Relaxed structures: CuIn2AsS2

In CuIn2AsS2, one S atom in 10 was replaced by P, Cl or Se. All runs used one cell of 30 atoms, in which the atoms and the lattice relaxed.

CuIn2AsS2 (I-4m2), relaxed in r2SCAN+D4:
{"group": "I-4m2", "cell": {"a": 4.085, "c": 16.743}, "sites": [["As", "2c", 0, 0.5, 0.25], ["Cu", "2a", 0, 0, 0], ["In", "4e", 0, 0, 0.345], ["S", "4f", 0, 0.5, 0.5674]]}

CuIn2AsS2 (I-4m2), relaxed in HSE06:
{"group": "I-4m2", "cell": {"a": 4.103, "c": 16.924}, "sites": [["As", "2c", 0, 0.5, 0.25], ["Cu", "2a", 0, 0, 0], ["In", "4e", 0, 0, 0.3439], ["S", "4f", 0, 0.5, 0.5704]]}

CuIn2AsS2 (I-4m2), relaxed in PBEsol0:
{"group": "I-4m2", "cell": {"a": 4.062, "c": 16.662}, "sites": [["As", "2c", 0, 0.5, 0.25], ["Cu", "2a", 0, 0, 0], ["In", "4e", 0, 0, 0.3445], ["S", "4f", 0, 0.5, 0.5692]]}

P substituting for S in CuIn2AsS2 (I-4m2), 1 in 10, relaxed in r2SCAN:
30
Lattice="-8.2193 4.0897 0 -4.1157 -8.1916 0 2.0518 -6.1407 8.3986" pbc="T T T"
Cu -4.116 -8.192 0.005
Cu -8.224 -4.108 0.023
Cu -4.109 -4.109 0.01
Cu -8.226 0.007 0.01
Cu -4.111 0.007 0.023
P -8.225 -6.147 0.996
S -4.083 -6.149 1.16
S -4.123 -2.059 1.156
S -8.212 -2.043 1.156
S -8.252 2.047 1.16
In -10.21 -6.15 2.518
In -6.241 -6.144 2.518
In -2.05 -6.162 2.637
In -2.066 -2.03 2.637
In -6.168 -2.051 2.656
As -6.171 -8.153 4.204
As -2.06 -8.23 4.204
As -6.141 -4.137 4.204
As -2.058 -4.096 4.219
As -6.194 0.035 4.204
In -8.243 -8.179 5.767
In -4.116 -8.192 5.778
In -8.208 -4.114 5.767
In -4.109 -4.092 5.814
In -0.006 -4.1 5.814
S -8.238 -10.215 7.264
S -4.101 -10.226 7.272
S -4.13 -6.157 7.272
S 0.006 -6.168 7.264
S -8.225 -6.147 7.27

P substituting for S in CuIn2AsS2 (I-4m2), 1 in 10, relaxed in PBEsol:
30
Lattice="-8.1551 4.0622 0 -4.0845 -8.1384 0 2.0353 -6.1003 8.3596" pbc="T T T"
Cu -4.084 -8.138 0.003
Cu -8.16 -4.06 0.014
Cu -4.078 -4.083 0.011
Cu -8.162 0.007 0.011
Cu -4.079 -0.016 0.014
P -8.162 -6.107 0.955
S -4.051 -6.111 1.126
S -4.092 -2.05 1.126
S -8.147 -2.026 1.126
S -8.189 2.035 1.126
In -10.131 -6.111 2.489
In -6.193 -6.103 2.489
In -2.033 -6.125 2.617
In -6.12 -2.038 2.639
In -2.051 -2.014 2.617
As -2.045 -8.184 4.183
As -6.124 -8.093 4.183
As -6.091 -4.117 4.183
As -2.042 -4.069 4.199
As -6.149 0.041 4.183
In -8.181 -8.125 5.753
In -4.084 -8.138 5.765
In -8.143 -4.09 5.753
In -4.076 -4.065 5.803
In -0.008 -4.074 5.803
S -4.072 -10.16 7.269
S -8.173 -10.147 7.26
S -8.162 -6.107 7.266
S -4.097 -6.117 7.269
S 0.004 -6.13 7.26

P substituting for S in CuIn2AsS2 (I-4m2), 1 in 10, relaxed in r2SCAN+D4:
30
Lattice="-8.1918 4.0777 0 -4.1003 -8.1642 0 2.0457 -6.1209 8.3576" pbc="T T T"
Cu -4.1 -8.164 0.003
Cu -8.196 -4.089 0.026
Cu -4.093 -4.095 0.011
Cu -8.199 0.008 0.011
Cu -4.096 0.002 0.026
P -8.196 -6.125 0.986
S -4.108 -2.054 1.146
S -8.184 -2.033 1.146
S -4.067 -6.129 1.15
S -8.225 2.042 1.15
In -10.176 -6.128 2.501
In -6.217 -6.123 2.501
In -2.042 -6.142 2.623
In -6.146 -2.043 2.64
In -2.059 -2.022 2.623
As -2.053 -8.204 4.183
As -6.148 -8.124 4.183
As -6.117 -4.123 4.182
As -2.05 -4.082 4.199
As -6.175 0.036 4.182
In -8.214 -8.151 5.739
In -8.178 -4.1 5.739
In -4.1 -8.164 5.753
In -4.094 -4.078 5.79
In -0.006 -4.086 5.79
S -8.208 -10.179 7.232
S -4.086 -10.192 7.242
S -8.196 -6.125 7.237
S -4.115 -6.137 7.242
S 0.007 -6.149 7.232

Cl substituting for S in CuIn2AsS2 (I-4m2), 1 in 10, relaxed in r2SCAN:
30
Lattice="-8.2682 4.175 0 -4.1331 -8.3479 0 2.0676 -6.2615 8.4031" pbc="T T T"
Cu -4.133 -8.348 0.04
Cu -4.129 -4.222 0.008
Cu -8.273 0.049 0.008
S -4.123 -6.278 1.113
S -4.144 -2.187 1.14
S -8.257 -1.986 1.14
S -8.278 2.106 1.113
Cl -8.267 -6.26 1.352
In -2.06 -6.245 2.591
In -6.201 -2.086 2.602
In -2.073 -2.103 2.591
In -10.506 -6.268 2.736
In -6.029 -6.253 2.736
As -6.2 -8.383 4.207
As -2.066 -8.313 4.207
As -2.067 -4.174 4.193
As -6.197 -4.139 4.233
As -6.204 -0.034 4.233
In -8.261 -8.32 5.821
In -4.133 -8.348 5.822
In -8.274 -4.201 5.821
In -0.026 -4.2 5.824
In -4.107 -4.148 5.824
S -4.129 -10.451 7.266
S -8.269 -10.409 7.278
S -8.267 -6.26 7.281
S 0.003 -6.287 7.278
S -4.137 -6.245 7.266
Cu -6.191 -9.964 8.06
Cu -2.075 -6.731 8.06

Cl substituting for S in CuIn2AsS2 (I-4m2), 1 in 10, relaxed in PBEsol:
30
Lattice="-8.1988 4.1508 0 -4.0985 -8.2996 0 2.0502 -6.2252 8.3603" pbc="T T T"
Cu -4.098 -8.3 0.041
Cu -4.096 -4.206 0.008
Cu -8.201 0.058 0.008
S -4.101 -6.245 1.078
S -4.107 -2.188 1.105
S -8.191 -1.961 1.105
S -8.197 2.097 1.078
Cl -8.198 -6.224 1.322
In -2.05 -6.205 2.562
In -6.149 -2.074 2.576
In -2.049 -2.095 2.562
In -10.411 -6.232 2.723
In -5.984 -6.216 2.723
As -6.148 -8.343 4.184
As -2.049 -8.256 4.184
As -6.151 -4.109 4.214
As -2.049 -4.15 4.168
As -6.147 -0.04 4.214
In -8.185 -8.272 5.807
In -4.098 -8.3 5.802
In -8.211 -4.177 5.807
In -0.025 -4.175 5.801
In -4.074 -4.125 5.801
S -8.205 -10.352 7.267
S -4.092 -10.39 7.252
S -8.198 -6.224 7.275
S -4.105 -6.209 7.252
S 0.008 -6.247 7.267
Cu -6.141 -9.904 8.02
Cu -2.056 -6.695 8.02

Cl substituting for S in CuIn2AsS2 (I-4m2), 1 in 10, relaxed in r2SCAN+D4:
30
Lattice="-8.2444 4.1592 0 -4.1215 -8.3169 0 2.0614 -6.238 8.3526" pbc="T T T"
Cu -4.121 -8.317 0.036
Cu -4.116 -4.204 0.008
Cu -8.25 0.046 0.008
S -4.103 -6.255 1.1
S -4.135 -2.175 1.134
S -8.231 -1.983 1.134
S -8.263 2.097 1.1
Cl -8.244 -6.237 1.311
In -2.051 -6.223 2.577
In -6.183 -2.079 2.591
In -2.07 -2.093 2.577
In -10.471 -6.244 2.703
In -6.016 -6.23 2.703
As -6.183 -8.347 4.182
As -2.06 -8.286 4.182
As -2.061 -4.158 4.17
As -6.183 -4.129 4.206
As -6.183 -0.029 4.206
In -8.236 -8.291 5.79
In -4.121 -8.317 5.792
In -8.251 -4.183 5.79
In -0.023 -4.182 5.788
In -4.099 -4.135 5.788
S -8.246 -10.376 7.241
S -4.115 -10.415 7.229
S 0.004 -6.258 7.241
S -8.244 -6.237 7.243
S -4.128 -6.219 7.229
Cu -6.174 -9.948 8.025
Cu -2.069 -6.686 8.025

Se substituting for S in CuIn2AsS2 (I-4m2), 1 in 10, relaxed in r2SCAN:
30
Lattice="-8.2173 4.1111 0 -4.1086 -8.2222 0 2.0543 -6.1666 8.4459" pbc="T T T"
Cu -4.109 -8.222 0.007
Cu -4.102 -4.138 0.004
Cu -8.224 0.027 0.004
Se -8.217 -6.167 1.102
S -4.084 -6.177 1.154
S -4.116 -2.098 1.154
S -8.209 -2.013 1.154
S -8.242 2.066 1.154
In -2.039 -6.165 2.631
In -6.163 -2.056 2.631
In -2.069 -2.057 2.631
In -10.325 -6.165 2.657
In -6.11 -6.168 2.657
As -6.161 -8.232 4.236
As -2.056 -8.213 4.236
As -6.147 -4.106 4.236
As -2.054 -4.111 4.233
As -6.179 -0.005 4.236
In -8.225 -8.207 5.817
In -4.109 -8.222 5.827
In -8.21 -4.126 5.817
In -4.101 -4.1 5.839
In -0.007 -4.122 5.839
S -8.226 -10.255 7.294
S -4.092 -10.274 7.295
S -8.217 -6.167 7.302
S -4.126 -6.17 7.295
S 0.009 -6.189 7.294
Cu -6.159 -10.141 8.364
Cu -2.058 -6.304 8.364

Se substituting for S in CuIn2AsS2 (I-4m2), 1 in 10, relaxed in PBEsol:
30
Lattice="-8.1581 4.0826 0 -4.0789 -8.165 0 2.0396 -6.1238 8.4066" pbc="T T T"
Cu -4.079 -8.165 0.007
Cu -4.072 -4.111 0.005
Cu -8.165 0.029 0.005
Se -8.158 -6.124 1.068
S -4.054 -6.136 1.12
S -4.087 -2.088 1.119
S -8.15 -1.995 1.119
S -8.183 2.053 1.12
In -10.252 -6.122 2.635
In -6.064 -6.125 2.635
In -2.024 -6.122 2.607
In -6.119 -2.041 2.608
In -2.055 -2.043 2.607
As -6.116 -8.175 4.215
As -2.042 -8.155 4.215
As -6.102 -4.077 4.216
As -2.039 -4.082 4.212
As -6.135 -0.006 4.216
In -4.079 -8.165 5.811
In -8.166 -8.149 5.801
In -8.15 -4.098 5.801
In -4.071 -4.071 5.822
In -0.008 -4.094 5.822
S -8.167 -10.183 7.288
S -4.062 -10.204 7.289
S -8.158 -6.124 7.297
S -4.096 -6.126 7.289
S 0.009 -6.147 7.288
Cu -6.115 -10.07 8.329
Cu -2.043 -6.26 8.329

Se substituting for S in CuIn2AsS2 (I-4m2), 1 in 10, relaxed in r2SCAN+D4:
30
Lattice="-8.1875 4.0959 0 -4.0937 -8.1918 0 2.0469 -6.1438 8.4095" pbc="T T T"
Cu -4.094 -8.192 0.007
Cu -4.087 -4.123 0.005
Cu -8.195 0.028 0.005
S -4.069 -6.155 1.146
Se -8.187 -6.144 1.092
S -4.102 -2.091 1.146
S -8.18 -2.005 1.146
S -8.213 2.059 1.146
In -10.287 -6.142 2.644
In -6.088 -6.146 2.644
In -2.032 -6.142 2.618
In -6.141 -2.048 2.618
In -2.062 -2.05 2.618
As -6.139 -8.201 4.217
As -2.049 -8.182 4.217
As -6.125 -4.09 4.218
As -2.047 -4.096 4.215
As -6.157 -0.005 4.218
In -8.195 -8.176 5.794
In -4.094 -8.192 5.804
In -8.18 -4.111 5.794
In -4.086 -4.085 5.816
In -0.007 -4.107 5.816
S -8.197 -10.217 7.266
S -4.076 -10.237 7.267
S 0.01 -6.166 7.266
S -8.187 -6.144 7.275
S -4.112 -6.147 7.267
Cu -6.136 -10.102 8.327
Cu -2.051 -6.281 8.327

Se substituting for S in CuIn2AsS2 (I-4m2), 1 in 10, relaxed in HSE06:
30
Lattice="-8.2324 4.1121 0 -4.1162 -8.2244 0 2.0581 -6.1683 8.4968" pbc="T T T"
Cu -4.116 -8.224 0.015
Cu -4.109 -4.137 0.012
Cu -8.239 0.025 0.012
Se -8.232 -6.168 1.143
S -4.09 -6.178 1.209
S -4.124 -2.096 1.211
S -8.225 -2.016 1.211
S -8.258 2.066 1.209
In -10.34 -6.167 2.684
In -6.125 -6.17 2.684
In -2.044 -6.167 2.663
In -6.174 -2.056 2.663
In -2.072 -2.057 2.663
As -6.173 -8.232 4.259
As -2.06 -8.217 4.259
As -6.159 -4.108 4.259
As -2.058 -4.112 4.257
As -6.19 -0.004 4.259
In -8.24 -8.211 5.833
In -4.116 -8.224 5.842
In -8.224 -4.126 5.833
In -4.109 -4.102 5.854
In -0.007 -4.122 5.854
S -8.241 -10.26 7.29
S -4.1 -10.277 7.291
S -8.232 -6.168 7.297
S -4.133 -6.171 7.291
S 0.008 -6.189 7.29
Cu -6.17 -10.146 8.427
Cu -2.062 -6.303 8.427

Se substituting for S in CuIn2AsS2 (I-4m2), 1 in 10, relaxed in PBEsol0:
30
Lattice="-8.1436 4.069 0 -4.0718 -8.1381 0 2.0359 -6.1036 8.3697" pbc="T T T"
Cu -4.072 -8.138 0.012
Cu -4.065 -4.094 0.01
Cu -8.15 0.025 0.01
Se -8.144 -6.104 1.109
S -4.046 -6.114 1.169
S -4.079 -2.075 1.171
S -8.136 -1.994 1.171
S -8.17 2.045 1.169
In -10.231 -6.102 2.636
In -6.056 -6.105 2.636
In -2.021 -6.102 2.614
In -6.108 -2.035 2.614
In -2.051 -2.036 2.614
As -6.106 -8.147 4.195
As -2.038 -8.13 4.195
As -6.092 -4.065 4.196
As -2.036 -4.069 4.193
As -6.124 -0.004 4.196
In -8.152 -8.124 5.755
In -4.072 -8.138 5.765
In -8.135 -4.083 5.755
In -4.064 -4.059 5.777
In -0.007 -4.079 5.777
S -8.152 -10.152 7.202
S -4.055 -10.17 7.203
S -8.144 -6.104 7.209
S -4.089 -6.106 7.203
S 0.009 -6.124 7.202
Cu -6.104 -10.044 8.302
Cu -2.04 -6.232 8.302
